Relaxed surfaces of Pd3Pt3GeSb2 (P-62m)

Miller indices refer to the conventional cell with roughly a = 6.8 Å, c = 3.8 Å. A slab's termination, or an adsorbate's site, needn't be the most stable one. Unless it was free, the lattice is the bulk crystal's, which may come from another functional.

A (11-21) slab (4 Ge, 12 Pd, 12 Pt and 8 Sb atoms), relaxed in RPBE with the first 18 atoms held:
36
Lattice="7.9445 0 0 -1.1812 7.8562 0 0 0 23.3074" pbc="T T F"
Pt 0.171 0.199 9.718
Ge 1.861 2.161 9.721
Pd 4.9 5.692 10.301
Pt 4.309 2.703 10.367
Pt 2.032 4.663 10.367
Pd 7.447 2.999 10.72
Pd 1.858 7.811 10.72
Sb 5.833 0.623 11.01
Sb -0.251 5.861 11.01
Pt 2.032 2.361 12.297
Ge 3.721 4.323 12.3
Pt 6.17 4.864 12.946
Pt 3.893 6.824 12.946
Pd 6.761 7.854 12.88
Pd 4.9 2.116 13.299
Pd 1.364 5.16 13.299
Sb 2.791 0.166 13.589
Sb -0.251 2.785 13.589
Ge 6.651 7.726 7.216
Pt 5.053 5.869 7.439
Pt 2.318 0.438 7.843
Pt 0.089 2.357 7.843
Pd 2.893 3.36 7.793
Sb 5.623 3.393 8.071
Sb 2.519 6.065 8.071
Pd 5.346 0.595 8.318
Pd -0.207 5.375 8.318
Pt 3.809 4.424 14.924
Ge 5.502 6.391 15.076
Pt 6.837 1.027 15.353
Pd 1.819 2.113 15.363
Pt -0.001 6.914 15.353
Pd 6.761 4.196 15.721
Pd 3.144 7.31 15.721
Sb 4.614 2.197 16.203
Sb 1.487 4.889 16.203

A (11-21) slab with O added as an adsorbate (4 Ge, 1 O, 12 Pd, 12 Pt and 8 Sb atoms), relaxed in RPBE with the first 18 atoms held:
37
Lattice="7.9445 0 0 -1.1812 7.8562 0 0 0 23.3074" pbc="T T F"
Sb 4.614 2.197 5.854
Sb 1.487 4.889 5.854
Pd 6.761 4.196 6.336
Pd 3.144 7.31 6.336
Pt 6.837 1.027 6.704
Pd 1.819 2.113 6.694
Pt -0.001 6.914 6.704
Ge 5.502 6.391 6.981
Pt 3.809 4.424 7.134
Sb 2.791 0.166 8.468
Sb -0.251 2.785 8.468
Pd 4.9 2.116 8.758
Pd 1.364 5.16 8.758
Pt 6.17 4.864 9.112
Pt 3.893 6.824 9.112
Pd 6.761 7.854 9.178
Pt 2.032 2.361 9.76
Ge 3.721 4.323 9.758
Sb 5.788 0.549 11.122
Sb -0.316 5.806 11.122
Pd 7.328 2.886 11.165
Pd 1.763 7.679 11.165
Pt 4.318 2.718 11.709
Pt 2.049 4.678 11.709
Pd 4.861 5.642 11.732
Ge 1.77 2.063 12.223
Pt 0.112 0.13 12.516
Pd 5.471 0.952 13.787
Pd 0.129 5.552 13.786
Pt 2.718 0.424 13.971
Pt 0.01 2.749 13.974
Sb 5.511 3.7 13.964
Sb 2.84 6.005 13.963
Pd 2.809 3.269 14.216
Pt 5.412 6.286 14.446
Ge 0.544 0.631 15.107
O 6.338 7.36 16.047

A (11-21) slab with O added as an adsorbate (4 Ge, 1 O, 12 Pd, 12 Pt and 8 Sb atoms), relaxed in RPBE with the first 18 atoms held:
37
Lattice="7.9445 0 0 -1.1812 7.8562 0 0 0 23.3074" pbc="T T F"
Ge 6.651 7.726 5.966
Pt 5.053 5.869 6.189
Pd 2.893 3.36 6.543
Pt 2.318 0.438 6.593
Pt 0.089 2.357 6.593
Sb 5.623 3.393 6.821
Sb 2.519 6.065 6.821
Pd 5.346 0.595 7.068
Pd -0.207 5.375 7.068
Pt 0.171 0.199 8.468
Ge 1.861 2.161 8.471
Pt 4.309 2.703 9.117
Pt 2.032 4.663 9.117
Pd 4.9 5.692 9.051
Pd 7.447 2.999 9.47
Pd 1.858 7.811 9.47
Sb 5.833 0.623 9.76
Sb -0.251 5.861 9.76
Pt 2.015 2.338 10.983
Ge 3.818 4.379 11.019
Pd 0.026 0.062 11.475
Pt 6.223 4.962 11.793
Pt 4.017 6.857 11.774
Pd 1.546 5.057 11.997
Pd 4.749 2.207 12.08
Sb 2.804 0.133 12.277
Sb -0.3 2.749 12.275
Pt 6.563 0.856 13.85
Pt 3.817 4.316 13.783
Pt -0.093 6.602 13.758
Pd 1.624 2.111 13.999
Ge 5.405 6.252 14.089
Pd 6.744 4.059 14.54
Pd 2.964 7.015 14.518
Sb 1.423 4.749 14.932
Sb 4.757 2.235 15.167
O 3.202 1.069 15.455

A (11-21) slab with O added as an adsorbate (4 Ge, 1 O, 12 Pd, 12 Pt and 8 Sb atoms), relaxed in RPBE with the first 18 atoms held:
37
Lattice="7.9445 0 0 -1.1812 7.8562 0 0 0 23.3074" pbc="T T F"
Ge 6.651 7.726 5.966
Pt 5.053 5.869 6.189
Pd 2.893 3.36 6.543
Pt 2.318 0.438 6.593
Pt 0.089 2.357 6.593
Sb 5.623 3.393 6.821
Sb 2.519 6.065 6.821
Pd 5.346 0.595 7.068
Pd -0.207 5.375 7.068
Pt 0.171 0.199 8.468
Ge 1.861 2.161 8.471
Pt 4.309 2.703 9.117
Pt 2.032 4.663 9.117
Pd 4.9 5.692 9.051
Pd 7.447 2.999 9.47
Pd 1.858 7.811 9.47
Sb 5.833 0.623 9.76
Sb -0.251 5.861 9.76
Pt 2.027 2.355 11.001
Ge 3.828 4.447 11.021
Pd 0.046 0.053 11.415
Pt 6.261 4.992 11.815
Pt 4.005 6.934 11.815
Pd 4.827 2.254 11.971
Pd 1.511 5.108 11.971
Sb 2.747 0.117 12.333
Sb -0.293 2.734 12.333
Pt 6.539 0.709 13.744
Pt 3.906 4.537 13.676
Pt -0.271 6.572 13.744
Pd 1.876 2.179 14.003
Pd 6.677 3.98 14.529
Pd 2.943 7.194 14.529
Sb 4.564 2.14 14.818
Sb 1.438 4.831 14.818
Ge 5.436 6.314 14.964
O 5.263 6.114 16.643

A (11-21) slab (4 Ge, 12 Pd, 12 Pt and 8 Sb atoms), relaxed in RPBE with the first 18 atoms held:
36
Lattice="7.9445 0 0 -1.1812 7.8562 0 0 0 23.3074" pbc="T T F"
Sb 4.614 2.197 5.854
Sb 1.487 4.889 5.854
Pd 6.761 4.196 6.336
Pd 3.144 7.31 6.336
Pt 6.837 1.027 6.704
Pd 1.819 2.113 6.694
Pt -0.001 6.914 6.704
Ge 5.502 6.391 6.981
Pt 3.809 4.424 7.134
Sb 2.791 0.166 8.468
Sb -0.251 2.785 8.468
Pd 4.9 2.116 8.758
Pd 1.364 5.16 8.758
Pt 6.17 4.864 9.112
Pt 3.893 6.824 9.112
Pd 6.761 7.854 9.178
Pt 2.032 2.361 9.76
Ge 3.721 4.323 9.758
Sb 5.798 0.617 11.036
Sb -0.251 5.825 11.035
Pd 7.422 3.044 11.285
Pd 1.907 7.791 11.285
Pt 4.422 2.78 11.725
Pt 2.093 4.786 11.725
Pd 4.913 5.706 11.689
Pt 0.213 0.247 12.109
Ge 1.906 2.215 12.293
Pd 5.337 0.612 13.734
Pd -0.189 5.367 13.732
Pt 2.298 0.44 14.118
Pt 0.094 2.337 14.12
Sb 5.642 3.381 14.071
Sb 2.504 6.08 14.073
Pd 2.914 3.384 14.243
Pt 5.049 5.865 14.567
Ge 6.641 7.712 14.641

A (11-21) slab with OH added as an adsorbate (4 Ge, 1 H, 1 O, 12 Pd, 12 Pt and 8 Sb atoms), relaxed in RPBE with the first 18 atoms held:
38
Lattice="7.9445 0 0 -1.1812 7.8562 0 0 0 23.3074" pbc="T T F"
Sb 4.614 2.197 5.854
Sb 1.487 4.889 5.854
Pd 6.761 4.196 6.336
Pd 3.144 7.31 6.336
Pt 6.837 1.027 6.704
Pd 1.819 2.113 6.694
Pt -0.001 6.914 6.704
Ge 5.502 6.391 6.981
Pt 3.809 4.424 7.134
Sb 2.791 0.166 8.468
Sb -0.251 2.785 8.468
Pd 4.9 2.116 8.758
Pd 1.364 5.16 8.758
Pt 6.17 4.864 9.112
Pt 3.893 6.824 9.112
Pd 6.761 7.854 9.178
Pt 2.032 2.361 9.76
Ge 3.721 4.323 9.758
Sb 5.805 0.616 11.037
Sb -0.25 5.831 11.039
Pd 7.408 3.048 11.263
Pd 1.934 7.788 11.304
Pt 4.419 2.769 11.73
Pt 2.087 4.787 11.724
Pd 4.919 5.693 11.655
Pt 0.191 0.223 12.158
Ge 1.889 2.186 12.271
Pd -0.16 5.372 13.732
Pd 5.356 0.66 13.75
Pt 2.232 0.425 14.111
Pt 0.085 2.352 14.079
Sb 5.64 3.406 14.081
Sb 2.512 6.121 14.071
Pd 2.913 3.422 14.192
Pt 5.093 5.932 14.464
Ge 6.63 7.806 14.969
O 7.853 0.005 16.8
H 0.592 0.631 17.098

A (11-21) slab with OH added as an adsorbate (4 Ge, 1 H, 1 O, 12 Pd, 12 Pt and 8 Sb atoms), relaxed in RPBE with the first 18 atoms held:
38
Lattice="7.9445 0 0 -1.1812 7.8562 0 0 0 23.3074" pbc="T T F"
Ge 6.651 7.726 5.966
Pt 5.053 5.869 6.189
Pd 2.893 3.36 6.543
Pt 2.318 0.438 6.593
Pt 0.089 2.357 6.593
Sb 5.623 3.393 6.821
Sb 2.519 6.065 6.821
Pd 5.346 0.595 7.068
Pd -0.207 5.375 7.068
Pt 0.171 0.199 8.468
Ge 1.861 2.161 8.471
Pt 4.309 2.703 9.117
Pt 2.032 4.663 9.117
Pd 4.9 5.692 9.051
Pd 7.447 2.999 9.47
Pd 1.858 7.811 9.47
Sb 5.833 0.623 9.76
Sb -0.251 5.861 9.76
Pt 2.048 2.341 11.007
Ge 3.821 4.391 11.03
Pd 0.007 0.081 11.506
Pt 6.262 4.99 11.799
Pt 4.023 6.852 11.784
Pd 4.94 2.252 11.899
Pd 1.518 5.079 12.002
Sb 2.811 0.127 12.294
Sb -0.244 2.757 12.339
Pt 3.772 4.311 13.78
Pt -0.121 6.674 13.832
Pt 6.561 0.914 13.92
Pd 1.807 2.016 14.08
Ge 5.367 6.272 14.07
Pd 6.648 4.003 14.506
Pd 2.972 7.157 14.539
Sb 1.376 4.772 14.905
Sb 4.448 2.048 15.051
O 4.498 2.497 17.037
H 4.983 1.797 17.509

A (11-21) slab (4 Ge, 12 Pd, 12 Pt and 8 Sb atoms), relaxed in RPBE with the first 18 atoms held:
36
Lattice="7.9445 0 0 -1.1812 7.8562 0 0 0 23.3074" pbc="T T F"
Ge 6.651 7.726 5.966
Pt 5.053 5.869 6.189
Pd 2.893 3.36 6.543
Pt 2.318 0.438 6.593
Pt 0.089 2.357 6.593
Sb 5.623 3.393 6.821
Sb 2.519 6.065 6.821
Pd 5.346 0.595 7.068
Pd -0.207 5.375 7.068
Pt 0.171 0.199 8.468
Ge 1.861 2.161 8.471
Pt 4.309 2.703 9.117
Pt 2.032 4.663 9.117
Pd 4.9 5.692 9.051
Pd 7.447 2.999 9.47
Pd 1.858 7.811 9.47
Sb 5.833 0.623 9.76
Sb -0.251 5.861 9.76
Pt 2.013 2.338 10.995
Ge 3.785 4.397 11.027
Pd 0.036 0.042 11.481
Pt 6.207 4.971 11.778
Pt 3.993 6.877 11.778
Pd 4.802 2.212 11.997
Pd 1.473 5.077 11.997
Sb 2.773 0.12 12.305
Sb -0.293 2.76 12.304
Pt 3.732 4.335 13.744
Pt 6.617 0.869 13.872
Pt -0.125 6.673 13.872
Pd 1.731 2.011 14.042
Ge 5.37 6.238 14.039
Pd 6.604 4.002 14.513
Pd 2.976 7.126 14.513
Sb 4.487 2.041 14.914
Sb 1.351 4.741 14.914
